Relaxed point defects in ZnSiN2 (Pna21)

Each is one defect in a periodic cell, named by the atoms that it adds and removes. Nearby atoms may have rearranged, and its site needn't be the most stable one. Unless it was free, the lattice is the bulk crystal's, which may come from another functional.

N in place of one Si atom (N33Si15Zn16, charge -1), loosely relaxed in r2SCAN:
64
Lattice="-5.2347 -6.2535 5.022 5.2347 -6.2535 5.022 -5.2347 6.2535 5.022" pbc="T T T"
N 0.539 -2.207 2.034
N -2.108 -0.975 2.045
Si -0.44 -0.845 2.484
N -0.303 -0.584 4.21
N -2.888 -2.53 4.251
N -2.813 -5.387 4.456
N 2.045 -5.299 4.557
N -0.47 -3.997 4.581
N -3.176 0.936 4.556
Si 0.377 -5.462 5.023
Si -2.183 -3.952 4.996
Si 2.941 -3.869 5.023
Zn -4.798 -2.425 5.01
Zn -2.181 -0.798 5.037
Si -4.851 0.768 5.024
Si -2.236 2.337 5.024
Zn -4.795 3.894 5.04
N -4.998 -5.672 5.124
Zn 0.417 -2.281 5.079
N -5.053 -5.737 6.586
N -2.317 -3.737 6.747
N 0.264 -5.649 6.76
N 2.852 -3.754 6.774
N -4.944 0.609 6.758
N -2.345 2.508 6.753
N 0.549 -8.443 7.05
N -4.65 -2.187 7.048
N -7.264 -0.985 7.032
N -2.07 -7.225 7.081
N -2.03 -0.93 7.113
N 0.553 -2.12 7.153
Zn -3.109 -5.478 7.399
Zn -5.68 -3.935 7.415
Si -3.025 -8.609 7.547
Si 2.21 -8.635 7.542
Si -0.394 -7.052 7.543
Zn 2.151 -5.485 7.537
Zn -0.442 -3.904 7.527
Si -2.984 -2.349 7.535
Si -5.602 -0.797 7.532
Si -0.362 -0.7 7.615
Zn -3.063 0.793 7.552
Zn -5.694 2.318 7.562
N -2.997 -8.729 9.284
N -0.279 -6.876 9.27
N -8.144 -2.52 9.285
N -2.894 -2.521 9.265
N -5.455 -0.634 9.256
N -0.326 -0.555 9.447
N -0.705 -10.175 9.517
N -3.191 -5.301 9.514
N -5.803 -4.078 9.527
N -0.557 -4.088 9.567
Zn -2.174 -7.033 10.022
Si -4.852 -5.457 10.027
Si -2.235 -3.922 10.032
Zn -4.793 -2.364 10.035
Zn -7.378 -0.811 10.057
Zn -2.254 -0.775 10.072
N -4.934 -5.612 11.777
N -2.332 -3.75 11.757
Si -2.994 -8.588 12.58
Zn -3.038 -5.483 12.604
Zn -5.684 -3.92 12.614

N in place of one Si atom (N33Si15Zn16, charge -3), loosely relaxed in r2SCAN:
64
Lattice="-5.2347 -6.2535 5.022 5.2347 -6.2535 5.022 -5.2347 6.2535 5.022" pbc="T T T"
N 0.536 -2.233 2.054
N -2.091 -1.002 2.098
Si -0.427 -0.863 2.551
N -2.868 -2.526 4.252
N -0.314 -0.609 4.269
N -2.943 -5.351 4.532
N 2.045 -5.257 4.515
N -3.166 0.946 4.536
N -0.502 -4.029 4.574
Si 0.396 -5.453 5.004
Si -2.208 -3.96 5.007
Si 3.012 -3.829 4.969
Zn -4.737 -2.369 5.041
Zn -2.181 -0.797 5.047
Si -4.841 0.786 5.012
Si -2.216 2.337 5.016
Zn 0.371 -2.317 5.097
Zn -4.755 3.888 5.056
N -5.042 -5.785 6.697
N 0.285 -5.649 6.743
N 2.899 -3.757 6.74
N -4.932 0.603 6.746
N -2.362 2.5 6.731
N -2.292 -3.726 6.763
N 0.589 -8.422 7.006
N -7.255 -0.981 7.026
N -2.044 -7.255 7.077
N -4.632 -2.186 7.074
N 0.575 -2.164 7.117
N -2.018 -0.938 7.09
Zn -3.135 -5.5 7.294
Zn -5.649 -3.983 7.41
Si 2.22 -8.642 7.543
Si -0.374 -7.064 7.534
Zn 2.189 -5.486 7.504
Zn -0.428 -3.914 7.538
Si -5.596 -0.797 7.527
Zn -3.036 0.782 7.537
Si -3.019 -8.624 7.572
Si -2.959 -2.344 7.558
Si -0.335 -0.747 7.646
Zn -5.691 2.308 7.562
N -0.264 -6.829 9.248
N -5.468 -0.619 9.248
N -0.761 -9.767 9.318
N -3.105 -8.707 9.301
N -8.098 -2.533 9.256
N -2.88 -2.511 9.282
N -0.199 -0.716 9.36
N -3.179 -5.309 9.517
N -5.78 -4.089 9.539
N -0.551 -4.084 9.576
Zn -2.162 -7.062 9.991
Si -4.833 -5.479 10.039
Si -2.233 -3.924 10.033
Zn -4.772 -2.347 10.013
Zn -7.436 -0.776 10.043
Zn -2.141 -0.667 10.12
N -0.417 -12.002 10.364
N -4.927 -5.645 11.775
N -2.33 -3.77 11.767
Si -2.973 -8.606 12.552
Zn -5.638 -3.935 12.564
Zn -3.074 -5.493 12.672

N in place of one Si atom (N33Si15Zn16, charge -5), loosely relaxed in r2SCAN:
64
Lattice="-5.2347 -6.2535 5.022 5.2347 -6.2535 5.022 -5.2347 6.2535 5.022" pbc="T T T"
N 0.555 -2.191 2.063
N -2.089 -0.937 2.173
Si -0.285 -0.618 2.46
N -2.891 -2.501 4.305
N -0.34 -0.606 4.295
N -2.924 -5.308 4.502
N 1.987 -5.192 4.551
N -0.521 -4.005 4.588
N -3.168 0.967 4.583
Si 0.362 -5.417 5.036
Si -2.218 -3.934 5.037
Si 3.009 -3.804 4.991
Zn 0.391 -2.3 5.009
Zn -4.756 -2.323 5.075
Zn -2.167 -0.782 5.051
Si -4.835 0.795 5.053
Si -2.185 2.343 5.056
Zn -4.708 3.839 5.094
N -5.283 -5.854 6.066
N 0.285 -5.629 6.771
N 2.94 -3.756 6.755
N -2.28 -3.721 6.791
N -4.93 0.621 6.786
N -2.355 2.515 6.779
N 0.636 -2.245 7
N 0.595 -8.407 7.061
N -2.03 -7.228 7.074
N -4.616 -2.144 7.1
N -7.239 -0.981 7.061
N -2.022 -0.943 7.103
Zn -5.492 -4.159 7.185
Zn -3.369 -5.472 7.364
Si -0.377 -7.039 7.549
Zn 2.217 -5.45 7.543
Si -0.292 -0.847 7.503
Si -3.015 -8.579 7.566
Si 2.247 -8.58 7.601
Zn -0.433 -3.903 7.569
Si -2.96 -2.348 7.58
Si -5.59 -0.788 7.568
Zn -3.005 0.784 7.592
Zn -5.667 2.37 7.588
N 0.047 -0.898 9.121
N -3.038 -8.672 9.292
N -0.257 -6.815 9.269
N -8.06 -2.545 9.267
N -2.888 -2.516 9.316
N -5.469 -0.602 9.289
N -0.697 -9.866 9.453
N -5.774 -4.069 9.632
N -0.55 -4.089 9.611
N -3.119 -5.303 9.717
N -0.7 0.06 9.878
Zn -2.154 -7.03 10.031
Si -4.821 -5.465 10.013
Zn -4.814 -2.363 10.049
Si -2.217 -3.911 10.11
Zn -7.511 -0.746 10.059
Zn -2.382 -0.749 10.198
N -4.945 -5.658 11.763
N -2.297 -3.7 11.831
Si -2.942 -8.624 12.561
Zn -3.113 -5.482 12.659
Zn -5.635 -3.971 12.651

N in place of one Si atom (N33Si15Zn16, charge -7), loosely relaxed in r2SCAN:
64
Lattice="-5.2347 -6.2535 5.022 5.2347 -6.2535 5.022 -5.2347 6.2535 5.022" pbc="T T T"
N -2.106 -0.915 2.044
N 0.455 -2.041 2.053
Si -0.497 -0.715 2.71
N -2.854 -2.599 4.161
N -0.483 -0.815 4.446
N 2.002 -5.315 4.486
N -0.497 -4.074 4.537
N -3.246 0.921 4.54
Si 2.891 -3.856 4.902
Si 0.369 -5.498 4.978
Si -4.926 0.737 5.037
Zn -4.818 4.004 5.035
Si -2.209 -3.987 5.056
Zn -2.377 -0.879 5.103
Si -2.342 2.321 5.091
Zn -4.673 -3.189 5.174
Zn 0.364 -2.395 5.169
N -3.657 -4.932 5.434
N 2.698 -3.811 6.615
N 0.249 -5.675 6.71
N -4.323 -1.995 6.708
N -2.004 -3.573 6.79
N -5.031 0.561 6.759
N -2.606 2.517 6.771
N 0.568 -8.411 7.003
N -2.078 -7.26 7.013
N 0.663 -2.146 7.103
N -1.972 -0.826 7.08
Zn -3.192 -5.398 7.305
Si -3.126 -8.553 7.541
Si 2.216 -8.604 7.507
Si -0.413 -7.064 7.522
Zn 2.141 -5.47 7.512
Si -2.838 -2.268 7.478
Si -5.632 -1.093 7.49
Zn -3.149 0.733 7.514
Zn -5.716 2.312 7.523
Zn -0.269 -3.87 7.596
Si -0.293 -0.741 7.595
Zn -5.837 -3.579 7.697
N -5.138 -5.398 7.783
N -0.87 -10.112 9.237
N -0.361 -6.805 9.192
N -2.921 -2.494 9.22
N -5.459 -0.658 9.22
N -3.121 -8.685 9.251
N -8.196 -2.57 9.269
N -0.326 -0.722 9.252
N -8.013 0.78 9.319
N -3.167 -5.291 9.527
N -0.558 -4.066 9.603
Si -4.937 -5.516 9.793
N -5.909 -4.075 9.916
Zn -2.191 -7.038 9.958
Si -2.254 -3.903 9.977
Zn -4.806 -2.387 9.97
Zn -7.351 -0.9 9.982
Zn -2.053 -0.654 10.024
N -4.89 -5.677 11.684
N -2.327 -3.69 11.697
N -2.067 -7.173 11.943
Zn -3.097 -5.479 12.439
Zn -5.716 -3.997 12.408
Si -2.857 -8.616 12.535

N in place of one Si atom (N33Si15Zn16, charge +2, atomic moments summing to 0.7 μB), loosely relaxed in r2SCAN:
64
Lattice="-5.2347 -6.2535 5.022 5.2347 -6.2535 5.022 -5.2347 6.2535 5.022" pbc="T T T"
N 0.583 -2.18 2.026
N -2.093 -0.971 2.024
Si -0.425 -0.855 2.456
N -0.262 -0.586 4.167
N -2.896 -2.516 4.251
N -2.827 -5.351 4.443
N 2.044 -5.339 4.555
N -0.48 -4.022 4.564
N -3.174 0.937 4.563
Si 0.368 -5.479 5.038
Si -2.152 -3.872 5.024
Zn -4.732 -2.342 5.046
Zn 0.478 -2.292 5.038
Zn -2.161 -0.767 5.008
Si -4.848 0.773 5.035
Si -2.231 2.333 5.025
Zn -4.777 3.895 5.038
Si 2.921 -3.948 5.074
N -5.197 -5.63 6.457
N -2.332 -3.737 6.75
N 0.273 -5.648 6.771
N 2.865 -3.75 6.784
N -4.951 0.615 6.767
N -2.304 2.498 6.766
N -4.668 -2.181 7.048
N 0.54 -8.464 7.08
N -2.062 -7.211 7.076
N 0.542 -2.117 7.147
N -7.285 -0.966 7.054
N -2.048 -0.928 7.088
Si -2.981 -8.618 7.539
Si 2.217 -8.635 7.536
Zn -2.916 -5.46 7.514
Zn -5.691 -3.873 7.494
Zn -0.422 -3.897 7.541
Si -2.996 -2.339 7.534
Si -5.621 -0.782 7.538
Si -0.392 -0.697 7.515
Zn -3.082 0.794 7.527
Zn -5.673 2.333 7.534
Si -0.38 -7.051 7.554
Zn 2.147 -5.483 7.568
N -2.847 -8.795 9.276
N -0.28 -6.893 9.287
N -8.15 -2.516 9.294
N -2.904 -2.524 9.263
N -5.51 -0.627 9.274
N -0.287 -0.442 9.401
N -3.169 -5.303 9.524
N -5.798 -4.077 9.524
N -0.579 -10.595 9.623
N -0.55 -4.076 9.568
Si -4.836 -5.451 9.997
Si -2.221 -3.915 10.043
Zn -4.821 -2.369 10.046
Zn -2.164 -7.035 10.055
Zn -7.394 -0.824 10.069
Zn -2.383 -0.833 10.087
N -0.22 -11.827 10.153
N -4.921 -5.612 11.747
N -2.323 -3.751 11.769
Zn -3.046 -5.482 12.543
Si -3.003 -8.581 12.589
Zn -5.662 -3.941 12.561

N in place of one Si atom (N33Si15Zn16, charge -2, atomic moments summing to 0.8 μB), loosely relaxed in r2SCAN:
64
Lattice="-5.2347 -6.2535 5.022 5.2347 -6.2535 5.022 -5.2347 6.2535 5.022" pbc="T T T"
N 0.541 -2.229 2.049
N -2.107 -0.994 2.106
Si -0.432 -0.865 2.535
N -0.291 -0.599 4.245
N -2.884 -2.511 4.265
N -2.932 -5.329 4.544
N 2.031 -5.256 4.525
N -0.49 -3.998 4.579
N -3.166 0.945 4.55
Si 0.378 -5.44 5.01
Si -2.198 -3.933 5.011
Si 2.998 -3.849 4.987
Zn -4.772 -2.388 5.028
Zn -2.171 -0.791 5.045
Si -4.842 0.777 5.018
Si -2.207 2.337 5.014
Zn -4.739 3.865 5.044
Zn 0.426 -2.301 5.083
N 4.723 -5.966 5.291
N -5.072 -5.793 6.609
N 0.278 -5.641 6.749
N 2.879 -3.757 6.746
N -2.336 2.51 6.739
N -2.295 -3.712 6.768
N -4.934 0.606 6.751
N 0.564 -8.429 7.031
N -7.259 -0.973 7.03
N -2.055 -7.236 7.064
N -4.634 -2.181 7.074
N 0.574 -2.143 7.126
N -2.012 -0.919 7.107
Zn -3.137 -5.495 7.229
Zn -5.656 -3.974 7.378
Si -3.014 -8.612 7.549
Si -0.387 -7.048 7.531
Zn 2.172 -5.476 7.531
Zn -0.432 -3.902 7.538
Si -5.599 -0.794 7.532
Zn -3.046 0.797 7.538
Si 2.208 -8.64 7.558
Si -2.961 -2.328 7.556
Si -0.329 -0.721 7.62
Zn -5.696 2.31 7.563
N -3.009 -8.709 9.281
N -0.27 -6.853 9.256
N -8.094 -2.532 9.26
N -2.864 -2.48 9.292
N -5.469 -0.613 9.255
N -0.032 -0.648 9.343
N -0.666 -10.058 9.47
N -3.179 -5.285 9.495
N -5.779 -4.086 9.519
N -0.549 -4.083 9.578
Zn -2.173 -7.018 10.004
Si -4.826 -5.46 10.027
Si -2.231 -3.914 10.036
Zn -4.794 -2.353 10.02
Zn -7.431 -0.77 10.024
Zn -2.289 -0.711 10.141
N -4.922 -5.621 11.765
N -2.334 -3.757 11.769
Si -2.973 -8.599 12.559
Zn -5.657 -3.926 12.606
Zn -3.067 -5.477 12.678

N in place of one Si atom (N33Si15Zn16, charge -4, atomic moments summing to 0.6 μB), loosely relaxed in r2SCAN:
64
Lattice="-5.2347 -6.2535 5.022 5.2347 -6.2535 5.022 -5.2347 6.2535 5.022" pbc="T T T"
N 0.526 -2.242 2.046
N -2.149 -0.976 2.173
Si -0.427 -0.822 2.48
N -0.301 -0.585 4.222
N -2.892 -2.501 4.294
N -2.922 -5.302 4.54
N 2.01 -5.222 4.54
N -0.5 -3.994 4.578
N -3.166 0.959 4.57
Si 0.371 -5.422 5.023
Si -2.197 -3.918 5.031
Si 3.029 -3.833 4.986
Zn 0.413 -2.291 5.04
Zn -2.155 -0.782 5.048
Si -4.84 0.788 5.035
Si -2.193 2.344 5.039
Zn -4.724 3.834 5.039
N 4.616 -6.196 5.122
Zn -4.767 -2.346 5.062
N -5.19 -5.885 6.372
N 0.276 -5.634 6.759
N 2.936 -3.761 6.752
N -2.252 -3.681 6.774
N -4.931 0.626 6.768
N -2.352 2.52 6.76
N 0.553 -8.421 7.044
N 0.626 -2.197 7.041
N -7.239 -0.974 7.048
N -2.071 -7.214 7.072
N -4.605 -2.124 7.082
N -2.001 -0.918 7.11
Zn -3.303 -5.423 7.259
Zn -5.518 -4.067 7.299
Si -0.403 -7.038 7.538
Zn 2.188 -5.451 7.541
Si -3.029 -8.591 7.559
Si 2.191 -8.621 7.593
Zn -0.422 -3.895 7.555
Si -2.95 -2.324 7.571
Si -5.588 -0.778 7.552
Si -0.285 -0.788 7.563
Zn -3.023 0.794 7.566
Zn -5.699 2.322 7.577
N 0.079 -0.783 9.201
N -3.028 -8.697 9.286
N -0.265 -6.824 9.257
N -8.064 -2.542 9.256
N -2.873 -2.494 9.309
N -5.473 -0.598 9.273
N -0.67 -9.937 9.452
N -3.126 -5.3 9.628
N -5.778 -4.068 9.58
N -0.551 -4.088 9.595
Zn -2.16 -7.031 10.019
Si -4.81 -5.451 9.993
Zn -4.808 -2.353 10.029
Zn -7.49 -0.755 10.042
Si -2.223 -3.911 10.083
Zn -2.353 -0.733 10.184
N -4.934 -5.644 11.734
N -2.33 -3.725 11.811
Si -2.938 -8.616 12.553
Zn -5.65 -3.958 12.625
Zn -3.115 -5.487 12.688

N in place of one Si atom (N33Si15Zn16, charge -6, atomic moments summing to 0.5 μB), loosely relaxed in r2SCAN:
64
Lattice="-5.2347 -6.2535 5.022 5.2347 -6.2535 5.022 -5.2347 6.2535 5.022" pbc="T T T"
N 0.47 -2.08 2.046
N -2.092 -0.923 2.047
Si -0.476 -0.75 2.702
N -2.874 -2.577 4.19
N -0.483 -0.826 4.438
N 2.003 -5.293 4.51
N -0.514 -4.082 4.547
N -3.23 0.939 4.53
Si 2.909 -3.84 4.911
Si 0.369 -5.491 4.992
Si -4.905 0.755 5.015
Zn -4.827 4.021 5.027
Si -2.228 -3.989 5.059
Zn 0.363 -2.406 5.142
Zn -2.35 -0.856 5.079
Si -2.317 2.341 5.056
Zn -4.659 -3.154 5.156
N -3.668 -4.936 5.424
N 0.261 -5.667 6.723
N 2.78 -3.776 6.651
N -4.996 0.569 6.748
N -2.541 2.522 6.749
N -2.045 -3.581 6.808
N -4.499 -2.15 6.912
N 0.569 -8.414 7.014
N -2.065 -7.254 7.012
N 0.645 -2.149 7.077
N -2.058 -0.858 7.061
Zn -3.152 -5.427 7.285
Si -3.102 -8.561 7.533
Si 2.217 -8.602 7.521
Si -0.403 -7.062 7.533
Zn 2.159 -5.464 7.503
Si -2.89 -2.302 7.529
Si -5.619 -0.928 7.487
Zn -3.104 0.773 7.534
Zn -5.717 2.329 7.533
Zn -0.302 -3.872 7.603
Zn -5.803 -3.679 7.611
Si -0.35 -0.752 7.557
N -5.069 -5.459 7.762
N -0.336 -6.814 9.209
N -5.454 -0.653 9.218
N -0.359 -0.73 9.211
N -0.857 -10.11 9.25
N -3.112 -8.683 9.251
N -8.198 -2.548 9.26
N -2.92 -2.5 9.262
N -8.034 0.793 9.286
N -3.153 -5.299 9.559
N -0.554 -4.064 9.611
Si -4.926 -5.519 9.75
N -5.887 -4.039 9.774
Zn -2.182 -7.038 9.964
Si -2.249 -3.91 10.006
Zn -4.791 -2.371 10.007
Zn -7.367 -0.874 9.976
Zn -2.058 -0.655 10.037
N -4.959 -5.672 11.646
N -2.324 -3.698 11.728
N -2.044 -7.199 11.971
Zn -3.161 -5.481 12.422
Zn -5.708 -3.989 12.429
Si -2.912 -8.6 12.542

Zn in place of one N atom (N31Si16Zn17, charge +1), loosely relaxed in r2SCAN:
64
Lattice="-5.2347 -6.2535 5.022 5.2347 -6.2535 5.022 -5.2347 6.2535 5.022" pbc="T T T"
N 0.578 -2.173 2.037
N -2.023 -0.923 2.028
Si -0.355 -0.804 2.527
N -2.824 -2.505 4.233
N -0.275 -0.6 4.253
N 2.077 -5.302 4.545
N -0.508 -4.058 4.513
N -3.176 -5.253 4.588
N -3.174 0.943 4.57
Si -4.831 -5.456 5.047
Si 0.405 -5.451 5.017
Si -2.156 -3.914 5.038
Si 2.982 -3.891 5.025
Zn 0.446 -2.333 5.042
Si -4.851 0.776 5.046
Zn -4.799 3.913 5.029
Zn -2.157 -0.779 5.05
Si -2.261 2.358 5.057
N 0.344 -5.653 6.743
N -4.917 -5.648 6.779
N -2.067 -3.86 6.77
N 2.861 -3.701 6.763
N -4.981 0.621 6.775
N -2.362 2.5 6.782
Zn -4.84 -2.39 6.854
N 0.582 -8.426 7.087
N -2.052 -7.208 7.059
N 0.55 -2.17 7.068
N -1.997 -0.963 7.066
Si 2.293 -8.578 7.508
Si -0.389 -7.008 7.502
Zn -3.022 -5.455 7.543
Si -2.745 -2.475 7.519
Zn -3.083 0.721 7.538
Zn -5.65 2.374 7.527
Si -2.996 -8.592 7.551
Zn 2.147 -5.507 7.552
Zn -0.279 -3.933 7.578
Si -0.349 -0.76 7.552
Si -5.905 -0.634 7.571
Zn -5.979 -4.283 7.679
N -2.896 -8.742 9.283
N -0.305 -6.849 9.252
N -8.14 -2.501 9.283
N -2.834 -2.507 9.28
N -5.577 -0.568 9.295
N -0.251 -0.592 9.284
Zn 0.452 -8.652 9.513
N -0.568 -10.327 9.589
N -3.178 -5.282 9.57
N -5.804 -4.062 9.607
N -0.535 -4.083 9.589
Zn -4.768 -2.31 9.968
Zn -2.144 -0.763 10.028
Zn -2.194 -7.013 10.069
Si -4.835 -5.466 10.062
Si -2.207 -3.917 10.058
Zn -7.449 -0.762 10.072
N -4.986 -5.603 11.78
N -2.304 -3.728 11.78
N -2.314 -7.019 12.123
Zn -5.728 -3.915 12.499
Si -3.035 -8.535 12.581
Zn -3.176 -5.323 12.608

Zn in place of one N atom (N31Si16Zn17, charge +3), relaxed in r2SCAN:
64
Lattice="-5.2347 -6.2535 5.022 5.2347 -6.2535 5.022 -5.2347 6.2535 5.022" pbc="T T T"
N 0.586 -2.191 2.041
N -2.019 -0.92 2.024
Si -0.347 -0.826 2.529
N -2.829 -2.487 4.216
N -0.276 -0.605 4.258
N -0.538 -4.058 4.543
N -3.16 -5.284 4.557
N 2.082 -5.28 4.564
N -3.175 0.961 4.56
Si -4.816 -5.477 5.044
Si 0.415 -5.425 5.034
Si -2.202 -3.898 5.01
Si 2.998 -3.881 5.034
Zn 0.452 -2.331 5.039
Zn -2.163 -0.758 5.025
Si -4.85 0.808 5.015
Zn -4.795 3.917 5.036
Si -2.261 2.359 5.081
Zn -5.082 -2.664 6.588
N -4.906 -5.665 6.778
N 0.298 -5.593 6.755
N -2.32 -3.742 6.754
N 2.941 -3.708 6.784
N -4.927 0.635 6.759
N -2.33 2.51 6.804
N 0.58 -8.399 7.096
N -2.06 -7.192 7.055
N 0.571 -2.171 7.074
N -7.315 -0.929 7.063
N -2.032 -0.921 7.062
Si 2.304 -8.573 7.491
Si -0.408 -6.972 7.496
Zn 2.122 -5.515 7.548
Zn -5.655 2.393 7.542
Si -2.987 -8.588 7.561
Zn -3.04 -5.469 7.56
Zn -0.395 -3.89 7.554
Si -2.804 -2.346 7.594
Si -0.347 -0.769 7.563
Si -5.754 -0.55 7.625
Zn -3.049 0.786 7.56
Zn -6.013 -4.438 7.79
N -0.316 -6.816 9.244
N -2.885 -8.738 9.295
Zn 0.46 -8.603 9.33
N -8.128 -2.497 9.301
N -2.906 -2.488 9.291
N -5.512 -0.59 9.301
N -0.276 -0.594 9.288
N -0.523 -10.291 9.649
N -3.174 -5.286 9.578
N -0.557 -4.055 9.57
N -5.8 -4.08 9.662
Zn -2.188 -7.005 10.034
Zn -4.805 -2.346 10.034
Si -4.821 -5.488 10.084
Si -2.222 -3.913 10.054
Zn -7.436 -0.77 10.074
Zn -2.152 -0.742 10.05
N -4.916 -5.638 11.809
N -2.304 -3.737 11.777
Zn -5.696 -3.941 12.484
Si -3.011 -8.581 12.606
Zn -3.081 -5.405 12.58

Zn in place of one N atom (N31Si16Zn17, charge +5), loosely relaxed in r2SCAN:
64
Lattice="-5.2347 -6.2535 5.022 5.2347 -6.2535 5.022 -5.2347 6.2535 5.022" pbc="T T T"
N 0.579 -2.107 2.059
N -2.045 -0.937 2.067
Si -0.532 -1.092 2.782
N -2.895 -2.515 4.243
N -0.288 -0.619 4.372
N -3.19 -5.325 4.462
N -0.542 -4.096 4.532
N 2.077 -5.345 4.566
N -3.21 0.929 4.553
Si -2.198 -3.931 4.936
Zn -4.787 -2.206 4.915
Si 0.396 -5.502 5.017
Zn 0.5 -2.44 5.041
Zn -2.27 -0.765 5.045
Si -4.878 0.784 5.025
Zn -4.8 3.901 5.044
Si 3.009 -3.969 5.059
Si -2.322 2.312 5.085
Zn -4.426 -4.314 6.169
N 0.278 -5.638 6.748
N -2.52 -3.865 6.72
N 2.926 -3.786 6.796
N -4.958 0.583 6.755
N -2.415 2.476 6.807
N -2.053 -7.235 7.044
N 0.535 -2.265 7.018
N -4.71 -2.231 7.037
N -2.108 -1.028 7.014
N 0.574 -8.408 7.065
N -7.296 -1.023 7.06
Si 2.223 -8.609 7.54
Si -0.375 -7.024 7.52
Si -0.469 -0.962 7.488
Si -5.638 -0.789 7.538
Zn -5.646 2.292 7.521
Si -2.991 -8.607 7.586
Zn 2.145 -5.482 7.557
Zn -0.383 -3.967 7.57
Si -3.036 -2.369 7.565
Zn -3.086 0.732 7.568
Zn -2.728 -5.565 7.782
Zn -5.945 -3.581 7.914
N -0.341 -6.835 9.247
N -0.332 -0.727 9.199
N -2.867 -8.809 9.301
N -8.15 -2.542 9.276
N -2.918 -2.52 9.274
N -5.539 -0.635 9.264
N -0.576 -4.069 9.572
N -0.49 -10.411 9.674
N -3.187 -5.315 9.676
N -5.821 -4.093 9.765
Zn -7.431 -0.817 10.036
Zn -2.167 -7.105 10.079
Si -2.225 -3.882 10.07
Zn -4.757 -2.285 10.065
Zn -2.157 -0.783 10.06
Si -4.839 -5.468 10.161
N -2.301 -3.721 11.794
N -4.951 -5.655 12.013
Zn -5.757 -3.745 12.294
Zn -2.811 -5.509 12.41
Si -3.046 -8.634 12.569
Si -4.83 -5.488 14.031

Zn in place of one N atom (N31Si16Zn17, charge -1, atomic moments summing to 1.2 μB), loosely relaxed in r2SCAN:
64
Lattice="-5.2347 -6.2535 5.022 5.2347 -6.2535 5.022 -5.2347 6.2535 5.022" pbc="T T T"
N 0.567 -2.186 2.047
N -2.035 -0.932 2.029
Si -0.368 -0.809 2.527
N -2.828 -2.505 4.198
N -0.269 -0.614 4.256
N 2.047 -5.313 4.53
N -0.521 -4.041 4.531
N -3.185 -5.241 4.6
N -3.185 0.929 4.573
Zn -4.804 -2.383 4.695
Si -4.851 -5.449 5.042
Si 0.384 -5.443 5.03
Si -2.18 -3.884 5.048
Si 2.98 -3.914 5.008
Si -4.862 0.767 5.041
Zn -4.791 3.903 5.034
Zn 0.452 -2.333 5.051
Zn -2.175 -0.799 5.058
Si -2.26 2.334 5.062
N 0.332 -5.648 6.748
N 2.805 -3.751 6.736
N -4.934 -5.693 6.76
N -2.075 -3.808 6.779
N -5.003 0.669 6.771
N -2.375 2.498 6.782
Zn -4.801 -2.402 6.924
N 0.571 -8.422 7.035
N -2.069 -7.206 7.058
N 0.577 -2.163 7.073
N -1.937 -0.927 7.068
Si -3.004 -8.595 7.55
Si 2.258 -8.583 7.499
Si -0.392 -7.02 7.492
Zn -3.052 -5.41 7.528
Si -2.776 -2.398 7.538
Zn -3.096 0.7 7.524
Zn -5.669 2.376 7.542
Zn 2.16 -5.503 7.556
Zn -5.899 -4.187 7.647
Zn -0.288 -3.922 7.572
Si -0.308 -0.752 7.558
Si -5.83 -0.667 7.574
N -0.32 -6.827 9.215
N -2.9 -8.749 9.28
N -8.131 -2.523 9.277
N -2.778 -2.485 9.313
N -0.226 -0.614 9.289
N -5.62 -0.532 9.323
N -0.615 -10.391 9.494
N -3.176 -5.276 9.565
N -5.829 -4.114 9.646
N -0.531 -4.081 9.582
Zn -4.775 -2.324 9.832
Zn -2.136 -0.745 10.036
Zn -2.169 -7.024 10.075
Si -4.835 -5.475 10.068
Si -2.199 -3.91 10.061
Zn -7.467 -0.763 10.07
N -4.933 -5.605 11.788
N -2.311 -3.732 11.78
N -2.269 -7.042 12.125
Zn -5.711 -3.898 12.483
Si -2.999 -8.562 12.565
Zn -3.131 -5.346 12.62

Zn in place of one N atom (N31Si16Zn17, charge -3), loosely relaxed in r2SCAN:
64
Lattice="-5.2347 -6.2535 5.022 5.2347 -6.2535 5.022 -5.2347 6.2535 5.022" pbc="T T T"
N -2.045 -0.932 2.035
N 0.558 -2.197 2.066
Si -0.379 -0.82 2.539
N -2.777 -2.498 4.182
N -0.261 -0.638 4.27
N 2.019 -5.324 4.531
N -3.191 -5.223 4.62
N -0.524 -4.03 4.563
N -3.208 0.919 4.579
Zn -4.817 -2.368 4.741
Si 0.362 -5.452 5.043
Si -4.865 -5.435 5.048
Si 2.977 -3.935 5.001
Si -4.883 0.778 5.047
Zn -4.782 3.902 5.048
Si -2.195 -3.857 5.073
Zn 0.46 -2.342 5.075
Zn -2.199 -0.809 5.084
Si -2.268 2.308 5.077
N 2.778 -3.782 6.723
N -4.945 -5.74 6.752
N 0.324 -5.651 6.757
N -2.065 -3.77 6.799
N -5.023 0.746 6.773
N -2.395 2.495 6.791
Zn -4.776 -2.398 6.881
N 0.554 -8.423 7.136
N -2.088 -7.205 7.063
N 0.611 -2.16 7.09
N -1.887 -0.902 7.078
Si 2.235 -8.581 7.509
Si -0.403 -7.024 7.501
Zn -3.09 -5.353 7.527
Si -5.747 -0.667 7.548
Zn -3.109 0.678 7.528
Si -3.011 -8.595 7.557
Zn 2.161 -5.503 7.566
Zn -5.819 -4.138 7.615
Zn -0.285 -3.915 7.58
Si -2.8 -2.341 7.554
Si -0.27 -0.751 7.576
Zn -5.698 2.398 7.579
N -0.365 -6.77 9.201
N -2.902 -8.757 9.285
N -8.12 -2.543 9.284
N -2.722 -2.46 9.335
Zn -4.817 -2.41 9.302
N -0.199 -0.63 9.302
N -5.662 -0.496 9.323
N -0.669 -10.466 9.423
N -3.178 -5.266 9.571
N -0.529 -4.06 9.586
N -5.873 -4.198 9.693
Zn -2.135 -0.732 10.048
Zn -2.149 -7.035 10.093
Si -4.833 -5.495 10.085
Si -2.199 -3.893 10.068
Zn -7.466 -0.764 10.075
N -4.88 -5.616 11.806
N -2.322 -3.728 11.785
N -2.227 -7.057 12.135
Zn -5.699 -3.894 12.448
Si -2.953 -8.578 12.567
Zn -3.085 -5.36 12.641
